Relaxed structures from a DFT study of these cases:
- solid Ga(C12H22N3)H2 (C12H22N3 has SMILES CN(C)Cc1ccc(CNC(C)(C)C)[n-]1); molecular crystal, 4 formula units per primitive cell, hypothetical packing copied from the Al analogue
- gaseous Ga(C12H22N3)H2 (C12H22N3 has SMILES CN(C)Cc1ccc(CNC(C)(C)C)[n-]1); 4 formula units per primitive cell, hypothetical packing copied from the Al analogue

They can include metastable forms, forms that only their symmetry keeps from distorting, and reference structures, such as a clean host or a free molecule. Many lattices were held, and may come from another functional.

The crystal (Ga(C12H22N3)H2), relaxed in rev-vdW-DF2 with the lattice free:
{"group": "C2/c", "cell": {"a": 22.602, "b": 6.471, "c": 19.616, "beta": 103.05}, "sites": [["C", "8f", 0.0571, 0.3682, 0.1296], ["C", "8f", 0.0634, 0.0296, 0.3654], ["C", "8f", 0.0867, 0.3135, 0.8184], ["C", "8f", 0.0919, 0.2844, 0.6127], ["C", "8f", 0.1142, 0.1131, 0.8536], ["C", "8f", 0.1507, 0.0043, 0.8067], ["C", "8f", 0.1651, 0.4408, 0.1581], ["C", "8f", 0.1899, 0.2514, 0.1304], ["C", "8f", 0.1911, 0.0087, 0.9638], ["C", "8f", 0.2051, 0.0643, 0.0402], ["C", "8f", 0.2305, 0.0954, 0.1585], ["C", "8f", 0.2408, 0.0239, 0.6007], ["Ga", "8f", 0.1125, 0.3781, 0.9959], ["H", "8f", 0.0141, 0.3982, 0.0918], ["H", "8f", 0.0321, 0.0615, 0.3146], ["H", "8f", 0.0374, 0.0424, 0.9003], ["H", "8f", 0.0465, 0.289, 0.9817], ["H", "8f", 0.0491, 0.2534, 0.5744], ["H", "8f", 0.0515, 0.4029, 0.1832], ["H", "8f", 0.0573, 0.2791, 0.7667], ["H", "8f", 0.0589, 0.3919, 0.8501], ["H", "8f", 0.0684, 0.2033, 0.1267], ["H", "8f", 0.0809, 0.1791, 0.3881], ["H", "8f", 0.0869, 0.2326, 0.665], ["H", "8f", 0.1212, 0.029, 0.255], ["H", "8f", 0.1225, 0.4211, 0.8108], ["H", "8f", 0.1288, 0.1952, 0.5983], ["H", "8f", 0.13, 0.4064, 0.4702], ["H", "8f", 0.1613, 0.4201, 0.2131], ["H", "8f", 0.1646, 0.1359, 0.4553], ["H", "8f", 0.1692, 0.1443, 0.3295], ["H", "8f", 0.1849, 0.2841, 0.9114], ["H", "8f", 0.1886, 0.1017, 0.7989], ["H", "8f", 0.1955, 0.4252, 0.6572], ["H", "8f", 0.2303, 0.3408, 0.3969], ["H", "8f", 0.2334, 0.018, 0.4458], ["H", "8f", 0.2492, 0.4297, 0.7862], ["N", "8f", 0.1056, 0.4938, 0.1118], ["N", "8f", 0.1544, 0.1768, 0.9224], ["N", "8f", 0.1752, 0.2294, 0.0593]]}

A free molecule (12 C, 1 Ga, 24 H and 3 N atoms), relaxed in rev-vdW-DF2:
40
pbc="F F F"
H 3.158 -2.236 1.613
H 1.07 -3.788 2.434
H 0.426 1.25 -3.522
H 0.493 3.022 -3.358
H -0.671 2.078 -2.387
H 1.272 4.057 -1.203
H 1.994 3.084 0.092
H 0.232 3.018 -0.188
H 3.586 1.956 -1.537
H 2.942 2.955 -2.855
H 2.957 1.182 -3.018
H 3.117 0.048 -0.356
H 2.163 1.058 0.755
H -2.918 0.29 2.459
H -1.398 -0.535 2.912
H -2.976 -1.3 3.3
H -4.325 -2.258 1.413
H -3.695 -2.04 -0.256
H -4.277 -0.628 0.669
H -1.851 -3.2 0.422
H -1.914 -3.222 2.204
H 1.169 -0.087 -1.759
H -1.416 1.369 0.525
H -1.633 -0.481 -1.549
C 2.103 -2.066 1.41
C 1.008 -2.871 1.851
C 1.555 -1.01 0.687
C -0.149 -2.272 1.365
N 0.198 -1.15 0.669
C 0.347 2.083 -2.804
C 1.212 3.09 -0.682
C 2.803 2.011 -2.307
C 2.097 0.224 0.034
C 1.395 1.953 -1.694
C -2.426 -0.688 2.557
C -3.747 -1.588 0.745
C -1.605 -2.616 1.329
N 1.141 0.637 -1.029
N -2.391 -1.355 1.248
Ga -1.047 0.027 -0.188
